Relaxed structures: I-42d AgGaS2(101) on Pnma CaZrO3(010)

2 cells of AgGaS2(101) on 2 of CaZrO3(010), with [010] along [001]; the film is strained by −2.3% and −2.8% in the plane and +2.9% along its normal. The learned potential PET-MAD placed the film on the substrate, for up to three pairs of terminations. DFT then relaxed up to 6 Å on each side of the interface, with the rest of the substrate held and the rest of the film rigid, and the same atoms of each slab alone.

The interface (20 Ag, 20 Ca, 20 Ga, 60 O, 40 S and 20 Zr atoms), relaxed in r2SCAN+rVV10:
180
Lattice="5.572 0 0 0 11.5311 0 0 0 60.48" pbc="T T F"
O 3.847 1.101 7.824
O 4.512 3.982 7.822
O 3.847 6.866 7.824
O 4.512 9.748 7.822
Zr 5.446 0.007 8.248
Zr 2.91 2.891 8.247
Zr 5.446 5.772 8.248
Zr 2.91 8.656 8.247
O 1.19 1.575 8.603
O 1.596 4.459 8.603
O 1.19 7.341 8.603
O 1.596 10.224 8.603
Ca 2.647 0.253 10.043
Ca 0.138 3.136 10.044
Ca 2.647 6.018 10.043
Ca 0.138 8.901 10.044
O 3.409 2.646 10.159
O 4.949 5.529 10.159
O 3.409 8.411 10.159
O 4.949 11.294 10.159
O 1.104 1.714 11.683
O 1.682 4.597 11.683
O 1.104 7.48 11.683
O 1.682 10.362 11.683
Zr 2.782 2.864 12.167
Zr 0.004 5.747 12.168
Zr 2.782 8.63 12.167
Zr 0.004 11.513 12.168
O 3.882 1.151 12.611
O 4.475 4.034 12.611
O 3.882 6.916 12.611
O 4.475 9.799 12.611
O 0.597 0.239 14.157
Ca 5.497 2.581 14.157
O 2.189 3.122 14.157
Ca 2.861 5.464 14.157
O 0.597 6.004 14.157
Ca 5.497 8.346 14.157
O 2.189 8.887 14.157
Ca 2.861 11.229 14.157
O 3.882 1.151 15.702
O 4.475 4.034 15.702
O 3.882 6.916 15.702
O 4.475 9.799 15.702
Zr 0 0 16.156
Zr 2.786 2.883 16.156
Zr 0 5.766 16.156
Zr 2.786 8.648 16.156
O 1.096 1.732 16.61
O 1.69 4.615 16.61
O 1.096 7.497 16.61
O 1.69 10.38 16.61
Ca 2.711 0.302 18.156
O 3.383 2.644 18.156
Ca 0.075 3.185 18.156
O 4.975 5.527 18.156
Ca 2.711 6.067 18.156
O 3.383 8.409 18.156
Ca 0.075 8.95 18.156
O 4.975 11.292 18.156
O 1.096 1.732 19.701
O 1.69 4.615 19.701
O 1.096 7.497 19.701
O 1.69 10.38 19.701
Zr 0 0 20.156
Zr 2.786 2.883 20.156
Zr 0 5.766 20.156
Zr 2.786 8.648 20.156
O 3.882 1.151 20.61
O 4.475 4.034 20.61
O 3.882 6.916 20.61
O 4.475 9.799 20.61
O 0.598 0.198 22.143
Ca 5.494 2.558 22.142
O 2.163 3.108 22.119
O 0.623 6.073 22.126
Ca 5.495 8.355 22.118
Ca 2.843 11.265 22.121
Ca 2.861 5.442 22.173
O 2.211 8.896 22.208
O 3.858 1.1 23.676
O 4.511 3.993 23.691
O 3.872 6.912 23.766
O 4.559 9.678 23.783
Zr 2.788 8.668 24.15
Zr 5.565 0.017 24.211
Zr 2.772 2.87 24.153
Zr 0.039 5.784 24.171
O 1.758 4.653 24.511
O 1.039 1.756 24.609
O 1.186 7.493 24.744
O 1.748 10.373 24.7
Ca 5.414 3.24 25.978
O 5.014 5.464 26.014
Ca 2.882 5.984 25.99
Ca 0.033 9.054 26.02
Ca 2.849 0.404 26.117
O 3.299 2.621 26.066
O 4.919 11.223 26.056
O 3.499 8.245 26.453
S 1.688 10.195 28.139
Ga 3.057 8.407 28.227
S 4.839 4.379 28.605
S 1.884 6.492 28.834
S 4.578 0.758 29.17
Ga 5.565 2.652 29.692
Ga 0.254 10.515 29.827
Ga 3.095 4.914 29.907
S 4.488 8.702 30.026
S 1.998 2.973 30.551
Ag 0.626 7.027 30.993
Ag 3.232 0.801 31.297
S 4.269 5.389 31.825
S 1.372 10.801 31.799
Ag 3.292 9.086 32.202
Ag 0.299 3.514 32.336
S 4.478 1.61 33.314
S 1.655 7.347 33.28
Ga 3.044 5.61 33.697
Ga 0.258 11.375 33.697
S 1.81 3.834 34.363
S 4.596 9.6 34.363
Ga 3.046 2.058 35.03
Ga 0.26 7.824 35.03
S 1.634 0.342 35.434
S 4.42 6.108 35.434
Ag 0.316 4.265 36.342
Ag 3.102 10.031 36.342
S 4.209 2.472 36.942
S 1.423 8.238 36.942
Ag 0.32 0.681 37.542
Ag 3.106 6.447 37.542
S 1.633 4.604 38.449
S 4.419 10.369 38.449
Ga 3.044 2.886 38.854
Ga 0.258 8.652 38.854
S 1.81 1.111 39.521
S 4.596 6.876 39.521
Ga 0.26 5.1 40.187
Ga 3.046 10.866 40.187
S 4.42 3.384 40.592
S 1.634 9.15 40.592
Ag 0.316 1.542 41.5
Ag 3.102 7.307 41.5
S 1.423 5.514 42.1
S 4.209 11.28 42.1
Ag 3.106 3.724 42.7
Ag 0.32 9.489 42.7
S 1.633 1.88 43.606
S 4.419 7.646 43.606
Ga 3.044 0.163 44.012
Ga 0.258 5.929 44.012
S 4.596 4.153 44.679
S 1.81 9.918 44.679
Ga 0.26 2.377 45.345
Ga 3.046 8.143 45.345
S 4.42 0.661 45.749
S 1.634 6.427 45.749
Ag 3.102 4.584 46.657
Ag 0.316 10.35 46.657
S 1.423 2.791 47.257
S 4.209 8.557 47.257
Ag 3.096 0.973 47.845
Ag 0.31 6.739 47.845
S 4.399 4.907 48.785
S 1.613 10.672 48.785
Ga 0.234 3.183 49.153
Ga 3.02 8.949 49.153
S 4.595 1.379 49.833
S 1.809 7.144 49.833
Ga 3.09 5.414 50.611
Ga 0.304 11.18 50.611
S 1.729 3.566 50.84
S 4.515 9.331 50.84
Ag 2.784 1.371 51.519
Ag 5.57 7.136 51.519
Ag 0.005 4.392 52.217
Ag 2.791 10.157 52.217
S 1.012 0.081 52.694
S 3.798 5.846 52.694

The strained slab of I-42d AgGaS2(101) alone (20 Ag, 20 Ga and 40 S atoms), relaxed in r2SCAN+rVV10:
80
Lattice="5.572 0 0 0 11.5311 0 0 0 38.4" pbc="T T F"
S 4.502 4.396 6.948
S 1.716 10.162 6.948
S 4.49 0.763 7.763
S 1.704 6.529 7.763
Ga 5.483 2.727 7.934
Ga 2.697 8.492 7.934
Ga 3.027 4.883 8.557
Ga 0.241 10.649 8.557
S 1.76 3.025 9.106
S 4.546 8.791 9.106
Ag 3.263 1.093 9.935
Ag 0.477 6.859 9.935
S 4.159 5.261 10.527
S 1.373 11.026 10.527
Ag 0.305 3.496 11.089
Ag 3.091 9.261 11.089
S 4.439 1.61 12.072
S 1.653 7.375 12.072
Ga 3.029 5.623 12.458
Ga 0.243 11.389 12.458
S 1.795 3.847 13.124
S 4.581 9.613 13.124
Ga 3.03 2.071 13.791
Ga 0.244 7.837 13.791
S 1.618 0.355 14.195
S 4.404 6.121 14.195
Ag 0.301 4.278 15.103
Ag 3.087 10.044 15.103
S 4.194 2.485 15.703
S 1.408 8.251 15.703
Ag 0.305 0.694 16.303
Ag 3.091 6.46 16.303
S 1.618 4.617 17.21
S 4.404 10.382 17.21
Ga 3.029 2.9 17.615
Ga 0.243 8.665 17.615
S 1.795 1.124 18.282
S 4.581 6.889 18.282
Ga 0.244 5.114 18.948
Ga 3.03 10.879 18.948
S 4.404 3.398 19.353
S 1.618 9.163 19.353
Ag 0.301 1.555 20.261
Ag 3.087 7.321 20.261
S 1.408 5.527 20.861
S 4.194 11.293 20.861
Ag 3.091 3.737 21.461
Ag 0.305 9.502 21.461
S 1.618 1.894 22.367
S 4.404 7.659 22.367
Ga 3.029 0.176 22.773
Ga 0.243 5.942 22.773
S 4.581 4.166 23.44
S 1.795 9.932 23.44
Ga 0.244 2.39 24.106
Ga 3.03 8.156 24.106
S 4.404 0.674 24.511
S 1.618 6.44 24.511
Ag 3.087 4.597 25.419
Ag 0.301 10.363 25.419
S 1.408 2.804 26.018
S 4.194 8.57 26.018
Ag 3.08 0.986 26.606
Ag 0.294 6.752 26.606
S 4.384 4.92 27.546
S 1.598 10.685 27.546
Ga 0.219 3.196 27.914
Ga 3.005 8.962 27.914
S 4.58 1.392 28.594
S 1.794 7.157 28.594
Ga 3.074 5.428 29.372
Ga 0.288 11.193 29.372
S 1.714 3.579 29.601
S 4.5 9.344 29.601
Ag 2.769 1.384 30.28
Ag 5.555 7.15 30.28
Ag 5.561 4.405 30.978
Ag 2.775 10.171 30.978
S 0.997 0.094 31.455
S 3.783 5.859 31.455

The interface (20 Ag, 20 Ca, 20 Ga, 60 O, 40 S and 20 Zr atoms), relaxed in r2SCAN+rVV10:
180
Lattice="5.572 0 0 0 11.5311 0 0 0 60.48" pbc="T T F"
O 3.321 2.58 7.895
O 5.037 5.459 7.895
O 3.321 8.345 7.895
O 5.037 11.225 7.895
Ca 2.929 0.346 8.073
Ca 5.432 3.229 8.074
Ca 2.929 6.112 8.073
Ca 5.432 8.995 8.074
O 1.045 1.763 9.414
O 1.741 4.645 9.412
O 1.045 7.529 9.414
O 1.741 10.41 9.412
Zr 0.021 0.01 9.83
Zr 2.767 2.892 9.83
Zr 0.021 5.776 9.83
Zr 2.767 8.657 9.83
O 3.823 1.065 10.253
O 4.538 3.946 10.25
O 3.823 6.83 10.253
O 4.538 9.712 10.25
O 0.596 0.247 11.873
Ca 5.514 2.579 11.878
O 2.19 3.131 11.872
Ca 2.843 5.461 11.878
O 0.596 6.013 11.873
Ca 5.514 8.345 11.878
O 2.19 8.896 11.872
Ca 2.843 11.227 11.878
O 3.882 1.151 13.402
O 4.475 4.034 13.402
O 3.882 6.916 13.402
O 4.475 9.799 13.402
Zr 0 0 13.856
Zr 2.786 2.883 13.856
Zr 0 5.766 13.856
Zr 2.786 8.648 13.856
O 1.096 1.732 14.311
O 1.69 4.615 14.311
O 1.096 7.497 14.311
O 1.69 10.38 14.311
Ca 2.711 0.302 15.856
O 3.383 2.644 15.856
Ca 0.075 3.185 15.856
O 4.975 5.527 15.856
Ca 2.711 6.067 15.856
O 3.383 8.409 15.856
Ca 0.075 8.95 15.856
O 4.975 11.292 15.856
O 1.096 1.732 17.401
O 1.69 4.615 17.401
O 1.096 7.497 17.401
O 1.69 10.38 17.401
Zr 0 0 17.856
Zr 2.786 2.883 17.856
Zr 0 5.766 17.856
Zr 2.786 8.648 17.856
O 3.882 1.151 18.31
O 4.475 4.034 18.31
O 3.882 6.916 18.31
O 4.475 9.799 18.31
O 0.597 0.239 19.855
Ca 5.497 2.581 19.855
O 2.189 3.122 19.855
Ca 2.861 5.464 19.855
O 0.597 6.004 19.855
Ca 5.497 8.346 19.855
O 2.189 8.887 19.855
Ca 2.861 11.229 19.855
O 3.884 1.157 21.381
O 4.464 4.042 21.388
O 3.917 6.941 21.353
O 4.459 9.816 21.403
Zr 0.006 5.749 21.848
Zr 2.782 8.623 21.835
Zr 0.002 11.523 21.837
Zr 2.78 2.88 21.852
O 1.683 10.378 22.239
O 1.103 1.727 22.302
O 1.696 4.606 22.338
O 1.113 7.482 22.316
Ca 2.681 0.254 23.785
O 4.981 5.603 23.84
O 3.395 2.556 23.865
O 3.372 8.419 23.853
Ca 0.097 8.85 23.932
O 4.979 11.413 23.88
Ca 0.104 3.136 23.961
Ca 2.657 6.053 23.986
O 1.603 10.206 25.138
O 1.327 1.522 25.385
O 1.628 4.464 25.393
O 1.172 7.358 25.459
Zr 2.85 2.944 25.784
Zr 5.436 5.792 25.81
Zr 2.885 8.687 25.792
Zr 0.078 11.459 25.773
O 4.542 3.921 25.914
O 3.812 6.883 26.116
O 4.526 9.779 26.091
O 4.103 1.139 26.637
S 1.949 10.678 28.032
Ga 3.447 0.841 28.312
S 5.353 4.943 28.465
S 2.302 2.813 28.75
S 4.957 8.564 29.103
Ga 0.504 6.729 29.476
Ga 3.545 4.425 29.731
Ga 0.634 10.319 29.799
S 4.839 0.563 30.103
S 2.453 6.352 30.416
Ag 0.983 2.328 30.876
Ag 3.699 8.47 31.278
S 4.672 3.973 31.697
S 1.811 9.987 31.72
Ag 3.612 0.215 32.245
Ag 0.777 5.777 32.209
S 2.048 2.014 33.178
S 4.952 7.675 33.261
Ga 3.484 3.708 33.616
Ga 0.698 9.473 33.616
S 2.25 5.483 34.283
S 5.036 11.249 34.283
Ga 0.7 1.494 34.949
Ga 3.486 7.259 34.949
S 4.86 3.209 35.354
S 2.074 8.975 35.354
Ag 0.756 5.052 36.262
Ag 3.542 10.818 36.262
S 1.863 1.08 36.861
S 4.649 6.845 36.861
Ag 3.546 2.871 37.462
Ag 0.76 8.636 37.462
S 2.073 4.714 38.368
S 4.859 10.479 38.368
Ga 0.698 0.665 38.774
Ga 3.484 6.431 38.774
S 5.036 2.441 39.44
S 2.25 8.207 39.44
Ga 0.7 4.217 40.107
Ga 3.486 9.982 40.107
S 2.074 0.167 40.511
S 4.86 5.933 40.511
Ag 3.542 2.01 41.419
Ag 0.756 7.776 41.419
S 1.863 3.803 42.019
S 4.649 9.569 42.019
Ag 3.546 5.594 42.619
Ag 0.76 11.359 42.619
S 4.859 1.671 43.526
S 2.073 7.437 43.526
Ga 0.698 3.389 43.931
Ga 3.484 9.154 43.931
S 5.036 5.164 44.598
S 2.25 10.93 44.598
Ga 3.486 1.175 45.264
Ga 0.7 6.94 45.264
S 2.074 2.891 45.669
S 4.86 8.656 45.669
Ag 3.542 4.733 46.577
Ag 0.756 10.499 46.577
S 4.649 0.761 47.177
S 1.863 6.526 47.177
Ag 0.75 2.579 47.764
Ag 3.536 8.344 47.764
S 4.839 4.41 48.704
S 2.053 10.176 48.704
Ga 3.46 0.369 49.072
Ga 0.674 6.134 49.072
S 2.249 2.173 49.753
S 5.035 7.939 49.753
Ga 3.53 3.903 50.531
Ga 0.744 9.668 50.531
S 2.169 5.752 50.759
S 4.955 11.517 50.759
Ag 0.438 2.181 51.439
Ag 3.224 7.946 51.439
Ag 0.445 4.925 52.136
Ag 3.231 10.691 52.136
S 4.238 3.471 52.613
S 1.452 9.237 52.613

The interface (20 Ag, 20 Ca, 20 Ga, 60 O, 40 S and 20 Zr atoms), relaxed in r2SCAN+rVV10:
180
Lattice="5.572 0 0 0 11.5311 0 0 0 60.48" pbc="T T F"
O 3.847 1.101 7.886
O 4.512 3.982 7.884
O 3.847 6.866 7.886
O 4.512 9.748 7.884
Zr 5.446 0.007 8.309
Zr 2.91 2.891 8.309
Zr 5.446 5.772 8.309
Zr 2.91 8.656 8.309
O 1.19 1.575 8.665
O 1.596 4.459 8.665
O 1.19 7.341 8.665
O 1.596 10.224 8.665
Ca 2.647 0.253 10.104
Ca 0.138 3.136 10.106
Ca 2.647 6.018 10.104
Ca 0.138 8.901 10.106
O 3.409 2.646 10.221
O 4.949 5.529 10.221
O 3.409 8.411 10.221
O 4.949 11.294 10.221
O 1.104 1.714 11.745
O 1.682 4.597 11.745
O 1.104 7.48 11.745
O 1.682 10.362 11.745
Zr 2.782 2.864 12.229
Zr 0.004 5.747 12.23
Zr 2.782 8.63 12.229
Zr 0.004 11.513 12.23
O 3.882 1.151 12.673
O 4.475 4.034 12.673
O 3.882 6.916 12.673
O 4.475 9.799 12.673
O 0.597 0.239 14.218
Ca 5.497 2.581 14.218
O 2.189 3.122 14.218
Ca 2.861 5.464 14.218
O 0.597 6.004 14.218
Ca 5.497 8.346 14.218
O 2.189 8.887 14.218
Ca 2.861 11.229 14.218
O 3.882 1.151 15.764
O 4.475 4.034 15.764
O 3.882 6.916 15.764
O 4.475 9.799 15.764
Zr 0 0 16.218
Zr 2.786 2.883 16.218
Zr 0 5.766 16.218
Zr 2.786 8.648 16.218
O 1.096 1.732 16.672
O 1.69 4.615 16.672
O 1.096 7.497 16.672
O 1.69 10.38 16.672
Ca 2.711 0.302 18.217
O 3.383 2.644 18.217
Ca 0.075 3.185 18.217
O 4.975 5.527 18.217
Ca 2.711 6.067 18.217
O 3.383 8.409 18.217
Ca 0.075 8.95 18.217
O 4.975 11.292 18.217
O 1.096 1.732 19.763
O 1.69 4.615 19.763
O 1.096 7.497 19.763
O 1.69 10.38 19.763
Zr 0 0 20.217
Zr 2.786 2.883 20.217
Zr 0 5.766 20.217
Zr 2.786 8.648 20.217
O 3.882 1.151 20.671
O 4.475 4.034 20.671
O 3.882 6.916 20.671
O 4.475 9.799 20.671
O 0.61 0.268 22.221
Ca 5.508 2.601 22.184
O 2.198 3.085 22.236
Ca 2.848 5.444 22.172
O 0.617 6 22.18
Ca 5.494 8.333 22.218
O 2.177 8.917 22.202
Ca 2.868 11.235 22.229
O 4.479 3.983 23.72
O 3.827 6.886 23.705
O 3.867 1.095 23.855
O 4.536 9.745 23.873
Zr 0.071 0.024 24.229
Zr 5.534 5.773 24.207
Zr 2.749 8.64 24.22
Zr 2.804 2.896 24.263
O 1.016 7.535 24.625
O 1.786 10.438 24.634
O 1.668 4.587 24.686
O 1.108 1.749 24.79
O 4.89 5.48 26.047
Ca 2.81 6.045 26.022
Ca 5.41 8.922 26.049
Ca 2.916 0.351 26.061
Ca 0.025 3.369 26.189
O 3.273 8.271 26.163
O 5.122 11.227 26.199
O 3.428 2.627 26.272
Ag 0.131 0.371 28.12
Ag 2.239 7.914 28.338
Ag 2.991 3.272 28.417
S 1.406 5.339 28.389
S 3.374 10.327 28.45
Ag 5.401 9.31 29.499
S 1.42 1.424 29.831
S 4.21 7.095 29.943
Ga 0.145 5.398 30.225
Ga 2.712 11.148 30.401
S 4.336 3.612 30.667
S 1.535 9.383 31.246
Ga 5.566 1.942 31.572
Ga 2.788 7.491 31.652
S 4.162 0.219 32.019
S 1.391 5.781 32.094
Ag 2.999 3.927 32.823
Ag 5.437 9.885 33.077
S 1.155 2.205 33.542
S 3.941 7.97 33.542
Ag 2.838 0.414 34.142
Ag 0.052 6.179 34.142
S 4.151 4.336 35.049
S 1.365 10.102 35.049
Ga 5.562 2.619 35.455
Ga 2.776 8.385 35.455
S 4.328 0.843 36.121
S 1.542 6.609 36.121
Ga 2.777 4.833 36.788
Ga 5.563 10.598 36.788
S 1.365 3.117 37.192
S 4.151 8.883 37.192
Ag 2.833 1.274 38.1
Ag 0.048 7.04 38.1
S 3.941 5.247 38.7
S 1.155 11.012 38.7
Ag 0.052 3.456 39.3
Ag 2.838 9.222 39.3
S 4.151 1.613 40.207
S 1.365 7.378 40.207
Ga 2.776 5.661 40.612
Ga 5.562 11.427 40.612
S 1.542 3.886 41.279
S 4.328 9.651 41.279
Ga 2.777 2.11 41.945
Ga 5.563 7.875 41.945
S 1.365 0.394 42.35
S 4.151 6.159 42.35
Ag 0.048 4.317 43.258
Ag 2.833 10.082 43.258
S 3.941 2.524 43.858
S 1.155 8.289 43.858
Ag 0.052 0.733 44.458
Ag 2.838 6.498 44.458
S 1.365 4.655 45.364
S 4.151 10.421 45.364
Ga 2.776 2.938 45.77
Ga 5.562 8.704 45.77
S 1.542 1.162 46.437
S 4.328 6.928 46.437
Ga 5.563 5.152 47.103
Ga 2.777 10.918 47.103
S 4.151 3.436 47.507
S 1.365 9.202 47.507
Ag 0.005 1.546 48.43
Ag 2.791 7.311 48.43
S 1.121 5.52 49.033
S 3.907 11.286 49.033
Ag 2.971 3.894 49.656
Ag 0.185 9.659 49.656
S 1.478 1.967 50.431
S 4.264 7.733 50.431
Ga 2.756 0.126 51.003
Ga 5.542 5.891 51.003
Ga 5.209 2.28 51.621
Ga 2.423 8.045 51.621
S 4.226 4.245 51.809
S 1.44 10.011 51.809
S 4.229 0.616 52.618
S 1.443 6.382 52.618

The strained slab of I-42d AgGaS2(101) alone (20 Ag, 20 Ga and 40 S atoms), relaxed in r2SCAN+rVV10:
80
Lattice="5.572 0 0 0 11.5311 0 0 0 38.4" pbc="T T F"
S 0.77 4.884 6.947
S 3.556 10.65 6.948
Ag 5.365 0.557 7.385
Ag 2.579 6.322 7.384
Ag 2.566 3.586 8.091
Ag 5.351 9.352 8.092
S 1.483 1.407 8.794
S 4.269 7.172 8.794
Ga 0.066 5.329 9.026
Ga 2.851 11.095 9.027
S 4.356 3.602 9.803
S 1.57 9.367 9.803
Ga 5.567 1.799 10.481
Ga 2.781 7.565 10.481
S 4.161 0.076 10.844
S 1.375 5.842 10.844
Ag 2.847 4.006 11.795
Ag 0.061 9.772 11.795
S 1.185 2.178 12.38
S 3.971 7.943 12.38
Ag 2.868 0.387 12.98
Ag 0.082 6.152 12.98
S 4.181 4.309 13.887
S 1.395 10.075 13.887
Ga 0.021 2.592 14.293
Ga 2.807 8.357 14.293
S 4.358 0.816 14.959
S 1.572 6.582 14.959
Ga 2.808 4.806 15.626
Ga 0.022 10.571 15.626
S 1.396 3.09 16.03
S 4.182 8.855 16.03
Ag 2.864 1.247 16.938
Ag 0.078 7.013 16.938
S 3.971 5.22 17.538
S 1.185 10.985 17.538
Ag 0.082 3.429 18.138
Ag 2.868 9.194 18.138
S 4.181 1.586 19.045
S 1.395 7.351 19.045
Ga 2.807 5.634 19.45
Ga 0.021 11.4 19.45
S 1.572 3.858 20.117
S 4.358 9.624 20.117
Ga 2.808 2.083 20.783
Ga 0.022 7.848 20.783
S 1.396 0.367 21.188
S 4.182 6.132 21.188
Ag 0.078 4.29 22.096
Ag 2.864 10.055 22.096
S 3.971 2.497 22.696
S 1.185 8.262 22.696
Ag 0.082 0.706 23.296
Ag 2.868 6.471 23.296
S 1.395 4.628 24.203
S 4.181 10.393 24.203
Ga 2.807 2.911 24.608
Ga 0.021 8.676 24.608
S 1.572 1.135 25.275
S 4.358 6.901 25.275
Ga 0.022 5.125 25.941
Ga 2.808 10.89 25.941
S 4.182 3.409 26.346
S 1.396 9.175 26.346
Ag 0.036 1.519 27.268
Ag 2.822 7.284 27.268
S 1.152 5.493 27.871
S 3.938 11.258 27.871
Ag 3.002 3.867 28.494
Ag 0.216 9.632 28.494
S 1.509 1.94 29.269
S 4.295 7.706 29.269
Ga 2.787 0.099 29.841
Ga 0.001 5.864 29.841
Ga 5.24 2.252 30.459
Ga 2.454 8.018 30.459
S 4.256 4.218 30.647
S 1.47 9.984 30.647
S 4.26 0.589 31.456
S 1.474 6.354 31.456
